Relaxed crystal structures

MnGa4O8 (C2/m), relaxed in r2SCAN:
{"group": "C2/m", "cell": {"a": 12.185, "b": 2.995, "c": 9.387, "beta": 124.63}, "sites": [["Mn", "2a", 0, 0, 0], ["Ga", "4i", 0.2414, 0, 0.6396], ["Ga", "4i", 0.4645, 0, 0.2832], ["O", "4i", 0.1106, 0, 0.697], ["O", "4i", 0.1598, 0, 0.2179], ["O", "4i", 0.3544, 0, 0.537], ["O", "4i", 0.4402, 0, 0.0699]]}

Mn3Ga2O8 (C2/m), relaxed in r2SCAN:
{"group": "C2/m", "cell": {"a": 9.517, "b": 5.573, "c": 5.299, "beta": 92.51}, "sites": [["Mn", "2a", 0, 0, 0], ["Mn", "4h", 0, 0.2528, 0.5], ["Ga", "4i", 0.2938, 0, 0.9285], ["O", "4i", 0.0902, 0, 0.3253], ["O", "4i", 0.3927, 0, 0.6375], ["O", "8j", 0.1315, 0.2278, 0.8824]]}

FeGaO3 (Pna21), relaxed in r2SCAN:
{"group": "Pna2_1", "cell": {"a": 5.062, "b": 8.731, "c": 9.405}, "sites": [["Fe", "4a", 0.1737, 0.0338, 0], ["Fe", "4a", 0.1895, 0.3479, 0.212], ["Ga", "4a", 0.1737, 0.3476, 0.7942], ["Ga", "4a", 0.1847, 0.6614, 0.9864], ["O", "4a", 0.0142, 0.1691, 0.8553], ["O", "4a", 0.0138, 0.4881, 0.3636], ["O", "4a", 0.0175, 0.8221, 0.8699], ["O", "4a", 0.153, 0.3371, 0.5971], ["O", "4a", 0.157, 0.6684, 0.6225], ["O", "4a", 0.1565, -0.001, 0.594]]}

FeGaO3 (R3c), relaxed in r2SCAN:
{"group": "R3c", "cell": {"a": 5.019, "c": 13.553}, "sites": [["Fe", "6a", 0, 0, 0.355], ["Ga", "6a", 0, 0, 0.1443], ["O", "18b", 0.3012, -0.0054, 0.2478]]}

FeGaO3 (R3c), relaxed in HSE06:
{"group": "R3c", "cell": {"a": 5.019, "c": 13.563}, "sites": [["Fe", "6a", 0, 0, 0.3545], ["Ga", "6a", 0, 0, 0.144], ["O", "18b", 0.3011, -0.0053, 0.2481]]}
